Relaxed surfaces of Mn2AgZn9 (P4/mmm)

Miller indices refer to the conventional cell with roughly a = 3.9 Å, c = 11.2 Å. A slab's termination, or an adsorbate's site, needn't be the most stable one. Unless it was free, the lattice is the bulk crystal's, which may come from another functional.

A (001) slab (2 Ag, 4 Mn and 18 Zn atoms), relaxed in r2SCAN with the first 8 atoms held:
24
Lattice="5.4429 0 0 0 5.4429 0 0 0 23.9186" pbc="T T F"
Zn 2.721 0 11.007
Zn 0 2.721 11.007
Mn 0 0 11.102
Mn 2.721 2.721 11.102
Zn 1.361 1.361 12.959
Zn 4.082 1.361 12.959
Zn 1.361 4.082 12.959
Zn 4.082 4.082 12.959
Ag 0 0 7.291
Zn 2.721 0 7.29
Zn 0 2.721 7.29
Ag 2.721 2.721 7.291
Zn 1.361 1.361 9.226
Zn 4.082 1.361 9.226
Zn 1.361 4.082 9.226
Zn 4.082 4.082 9.226
Mn 0 0 14.811
Zn 2.721 0 14.839
Zn 0 2.721 14.839
Mn 2.721 2.721 14.811
Zn 1.361 1.361 16.625
Zn 4.082 1.361 16.625
Zn 1.361 4.082 16.625
Zn 4.082 4.082 16.625
